Relaxed structures from a DFT study of TiCl4 adsorbed on diamond(111), with one H on each top C atom

They can include metastable forms and reference structures, such as a clean host or a free molecule. Learned potentials proposed many of the starting structures, and made any amorphous part.

A slab (C96Cl4H32Ti), relaxed in r2SCAN+rVV10 with the first 48 atoms held:
133
Lattice="10.0616 0 0 -5.0308 8.7136 0 0 0 28" pbc="T T F"
H 1.258 0.726 5
H 3.773 0.726 5
H 6.288 0.726 5
H 8.804 0.726 5
H 0 2.905 5
H 2.515 2.905 5
H 5.031 2.905 5
H 7.546 2.905 5
H -1.258 5.083 5
H 1.258 5.083 5
H 3.773 5.083 5
H 6.288 5.083 5
H -2.515 7.261 5
H 0 7.261 5
H 2.515 7.261 5
H 5.031 7.261 5
C 1.258 0.726 6.101
C 3.773 0.726 6.101
C 6.288 0.726 6.101
C 8.804 0.726 6.101
C 0 2.905 6.101
C 2.515 2.905 6.101
C 5.031 2.905 6.101
C 7.546 2.905 6.101
C -1.258 5.083 6.101
C 1.258 5.083 6.101
C 3.773 5.083 6.101
C 6.288 5.083 6.101
C -2.515 7.261 6.101
C 0 7.261 6.101
C 2.515 7.261 6.101
C 5.031 7.261 6.101
C 0 0 6.615
C 2.515 0 6.615
C 5.031 0 6.615
C 7.546 0 6.615
C -1.258 2.178 6.615
C 1.258 2.178 6.615
C 3.773 2.178 6.615
C 6.288 2.178 6.615
C -2.515 4.357 6.615
C 0 4.357 6.615
C 2.515 4.357 6.615
C 5.031 4.357 6.615
C -3.773 6.535 6.615
C -1.258 6.535 6.615
C 1.258 6.535 6.615
C 3.773 6.535 6.615
C 0 0 8.155
C 2.516 0 8.155
C 5.031 0 8.155
C 7.546 0 8.155
C -1.258 2.178 8.155
C 1.258 2.178 8.155
C 3.773 2.178 8.155
C 6.289 2.178 8.155
C -2.515 4.357 8.155
C 0 4.357 8.155
C 2.516 4.357 8.155
C 5.031 4.357 8.155
C -3.773 6.535 8.155
C -1.257 6.535 8.155
C 1.258 6.535 8.155
C 3.773 6.535 8.155
C -0.001 1.452 8.669
C 2.515 1.452 8.668
C 5.03 1.452 8.668
C 7.545 1.452 8.669
C -1.258 3.631 8.668
C 1.257 3.631 8.668
C 3.772 3.631 8.668
C 6.288 3.631 8.668
C -2.516 5.809 8.668
C -0.001 5.809 8.668
C 2.515 5.809 8.668
C 5.03 5.809 8.668
C -3.774 7.988 8.668
C -1.258 7.988 8.668
C 1.257 7.988 8.668
C 3.772 7.988 8.669
C 0 1.452 10.216
C 2.515 1.452 10.215
C 5.031 1.452 10.215
C 7.546 1.452 10.216
C -1.258 3.631 10.215
C 1.257 3.631 10.215
C 3.773 3.631 10.216
C 6.288 3.631 10.215
C -2.516 5.809 10.214
C 0 5.809 10.214
C 2.515 5.809 10.215
C 5.031 5.809 10.215
C -3.773 7.987 10.215
C -1.258 7.988 10.214
C 1.257 7.987 10.215
C 3.773 7.987 10.216
C 1.257 0.726 10.703
C 3.772 0.727 10.702
C 6.287 0.726 10.703
C 8.803 0.726 10.704
C -0.001 2.905 10.703
C 2.514 2.905 10.703
C 5.03 2.905 10.703
C 7.545 2.905 10.703
C -1.259 5.083 10.702
C 1.257 5.083 10.702
C 3.772 5.083 10.703
C 6.288 5.083 10.702
C -2.516 7.262 10.702
C -0.001 7.261 10.702
C 2.514 7.261 10.703
C 5.03 7.261 10.703
H 1.259 0.725 11.807
H 3.772 0.726 11.805
H 6.286 0.725 11.807
H 8.803 0.726 11.807
H -0.001 2.907 11.807
H 2.514 2.905 11.807
H 5.031 2.904 11.807
H 7.546 2.907 11.807
H -1.26 5.082 11.805
H 1.257 5.084 11.804
H 3.773 5.084 11.807
H 6.288 5.083 11.805
H -2.516 7.263 11.805
H 0.001 7.261 11.805
H 2.513 7.261 11.807
H 5.032 7.261 11.807
Cl 0.104 4.956 14.499
Cl -3.254 6.151 14.502
Cl -0.542 8.462 14.501
Ti -1.23 6.523 15.237
Cl -1.228 6.523 17.412

A slab (C96Cl4H32Ti), relaxed in r2SCAN+rVV10 with the first 48 atoms held:
133
Lattice="10.0616 0 0 -5.0308 8.7136 0 0 0 28" pbc="T T F"
H 1.258 0.726 5
H 3.773 0.726 5
H 6.288 0.726 5
H 8.804 0.726 5
H 0 2.905 5
H 2.515 2.905 5
H 5.031 2.905 5
H 7.546 2.905 5
H -1.258 5.083 5
H 1.258 5.083 5
H 3.773 5.083 5
H 6.288 5.083 5
H -2.515 7.261 5
H 0 7.261 5
H 2.515 7.261 5
H 5.031 7.261 5
C 1.258 0.726 6.101
C 3.773 0.726 6.101
C 6.288 0.726 6.101
C 8.804 0.726 6.101
C 0 2.905 6.101
C 2.515 2.905 6.101
C 5.031 2.905 6.101
C 7.546 2.905 6.101
C -1.258 5.083 6.101
C 1.258 5.083 6.101
C 3.773 5.083 6.101
C 6.288 5.083 6.101
C -2.515 7.261 6.101
C 0 7.261 6.101
C 2.515 7.261 6.101
C 5.031 7.261 6.101
C 0 0 6.615
C 2.515 0 6.615
C 5.031 0 6.615
C 7.546 0 6.615
C -1.258 2.178 6.615
C 1.258 2.178 6.615
C 3.773 2.178 6.615
C 6.288 2.178 6.615
C -2.515 4.357 6.615
C 0 4.357 6.615
C 2.515 4.357 6.615
C 5.031 4.357 6.615
C -3.773 6.535 6.615
C -1.258 6.535 6.615
C 1.258 6.535 6.615
C 3.773 6.535 6.615
C 0 0 8.155
C 2.516 0 8.155
C 5.031 0 8.155
C 7.546 0 8.155
C -1.258 2.178 8.155
C 1.258 2.178 8.155
C 3.773 2.178 8.155
C 6.289 2.178 8.155
C -2.515 4.357 8.155
C 0 4.357 8.155
C 2.516 4.357 8.155
C 5.031 4.357 8.155
C -3.773 6.535 8.155
C -1.257 6.535 8.155
C 1.258 6.535 8.155
C 3.773 6.535 8.155
C -0.001 1.452 8.668
C 2.515 1.453 8.668
C 5.03 1.452 8.668
C 7.546 1.452 8.668
C -1.258 3.631 8.668
C 1.257 3.631 8.669
C 3.772 3.631 8.669
C 6.288 3.631 8.668
C -2.516 5.809 8.668
C -0.001 5.809 8.668
C 2.515 5.809 8.669
C 5.03 5.809 8.669
C -3.774 7.988 8.668
C -1.258 7.988 8.668
C 1.257 7.988 8.668
C 3.772 7.988 8.669
C 0 1.452 10.215
C 2.515 1.452 10.214
C 5.03 1.452 10.215
C 7.546 1.452 10.215
C -1.258 3.631 10.215
C 1.257 3.631 10.216
C 3.773 3.631 10.216
C 6.288 3.631 10.216
C -2.516 5.809 10.214
C 0 5.809 10.215
C 2.515 5.809 10.216
C 5.031 5.809 10.216
C -3.773 7.987 10.215
C -1.258 7.987 10.214
C 1.258 7.988 10.214
C 3.773 7.987 10.216
C 1.257 0.727 10.703
C 3.772 0.726 10.702
C 6.288 0.726 10.702
C 8.803 0.727 10.703
C -0.001 2.905 10.703
C 2.515 2.904 10.703
C 5.03 2.904 10.704
C 7.546 2.905 10.703
C -1.259 5.083 10.702
C 1.257 5.083 10.704
C 3.772 5.083 10.704
C 6.288 5.083 10.703
C -2.516 7.261 10.702
C -0.001 7.262 10.702
C 2.514 7.262 10.703
C 5.03 7.262 10.704
H 1.258 0.727 11.805
H 3.77 0.727 11.805
H 6.288 0.725 11.805
H 8.803 0.727 11.807
H -0.001 2.905 11.807
H 2.515 2.902 11.807
H 5.03 2.903 11.807
H 7.546 2.905 11.807
H -1.26 5.083 11.804
H 1.255 5.084 11.807
H 3.772 5.083 11.807
H 6.29 5.085 11.807
H -2.516 7.259 11.804
H 0.001 7.263 11.805
H 2.512 7.263 11.807
H 5.032 7.262 11.807
Cl 5.04 0.776 14.498
Cl -0.525 5.968 14.502
Cl -3.31 8.195 14.5
Ti -1.276 7.885 15.238
Cl -1.275 7.892 17.413

A slab (C96Cl4H32Ti), relaxed in r2SCAN+rVV10 with the first 48 atoms held:
133
Lattice="10.0616 0 0 -5.0308 8.7136 0 0 0 28" pbc="T T F"
H 1.258 0.726 5
H 3.773 0.726 5
H 6.288 0.726 5
H 8.804 0.726 5
H 0 2.905 5
H 2.515 2.905 5
H 5.031 2.905 5
H 7.546 2.905 5
H -1.258 5.083 5
H 1.258 5.083 5
H 3.773 5.083 5
H 6.288 5.083 5
H -2.515 7.261 5
H 0 7.261 5
H 2.515 7.261 5
H 5.031 7.261 5
C 1.258 0.726 6.101
C 3.773 0.726 6.101
C 6.288 0.726 6.101
C 8.804 0.726 6.101
C 0 2.905 6.101
C 2.515 2.905 6.101
C 5.031 2.905 6.101
C 7.546 2.905 6.101
C -1.258 5.083 6.101
C 1.258 5.083 6.101
C 3.773 5.083 6.101
C 6.288 5.083 6.101
C -2.515 7.261 6.101
C 0 7.261 6.101
C 2.515 7.261 6.101
C 5.031 7.261 6.101
C 0 0 6.615
C 2.515 0 6.615
C 5.031 0 6.615
C 7.546 0 6.615
C -1.258 2.178 6.615
C 1.258 2.178 6.615
C 3.773 2.178 6.615
C 6.288 2.178 6.615
C -2.515 4.357 6.615
C 0 4.357 6.615
C 2.515 4.357 6.615
C 5.031 4.357 6.615
C -3.773 6.535 6.615
C -1.258 6.535 6.615
C 1.258 6.535 6.615
C 3.773 6.535 6.615
C 0 0 8.155
C 2.516 0 8.155
C 5.031 0 8.155
C 7.546 0 8.155
C -1.258 2.178 8.155
C 1.258 2.178 8.155
C 3.773 2.178 8.155
C 6.289 2.178 8.155
C -2.515 4.357 8.155
C 0 4.356 8.155
C 2.516 4.357 8.155
C 5.031 4.357 8.155
C -3.773 6.535 8.155
C -1.258 6.535 8.155
C 1.258 6.535 8.155
C 3.773 6.535 8.155
C -0.001 1.452 8.669
C 2.515 1.452 8.668
C 5.03 1.452 8.668
C 7.546 1.452 8.668
C -1.258 3.631 8.668
C 1.257 3.631 8.668
C 3.772 3.631 8.668
C 6.288 3.631 8.668
C -2.516 5.809 8.669
C -0.001 5.809 8.668
C 2.515 5.809 8.669
C 5.03 5.809 8.669
C -3.774 7.988 8.669
C -1.259 7.988 8.668
C 1.257 7.988 8.668
C 3.772 7.988 8.669
C 0 1.452 10.216
C 2.515 1.452 10.215
C 5.031 1.452 10.214
C 7.546 1.452 10.215
C -1.258 3.631 10.215
C 1.258 3.631 10.215
C 3.773 3.631 10.214
C 6.288 3.631 10.215
C -2.516 5.809 10.216
C 0 5.809 10.214
C 2.515 5.809 10.216
C 5.03 5.809 10.216
C -3.773 7.987 10.216
C -1.258 7.987 10.213
C 1.257 7.987 10.214
C 3.773 7.987 10.216
C 1.257 0.727 10.704
C 3.773 0.726 10.702
C 6.288 0.726 10.703
C 8.803 0.727 10.704
C -0.001 2.905 10.703
C 2.515 2.905 10.702
C 5.029 2.905 10.702
C 7.546 2.905 10.703
C -1.258 5.083 10.703
C 1.257 5.083 10.703
C 3.772 5.083 10.703
C 6.288 5.083 10.704
C -2.516 7.262 10.703
C -0.001 7.261 10.701
C 2.514 7.262 10.703
C 5.03 7.262 10.704
H 1.259 0.727 11.807
H 3.772 0.724 11.805
H 6.289 0.726 11.806
H 8.802 0.727 11.807
H 0 2.905 11.807
H 2.516 2.906 11.805
H 5.028 2.906 11.805
H 7.545 2.904 11.805
H -1.257 5.084 11.807
H 1.256 5.084 11.807
H 3.772 5.081 11.807
H 6.288 5.081 11.808
H -2.513 7.264 11.807
H -0.002 7.261 11.802
H 2.512 7.263 11.807
H 5.03 7.262 11.807
Cl 2.791 1.692 14.5
Cl 6.245 2.58 14.499
Cl 0.262 7.865 14.532
Ti 4.772 1.149 15.248
Cl 4.766 1.17 17.422
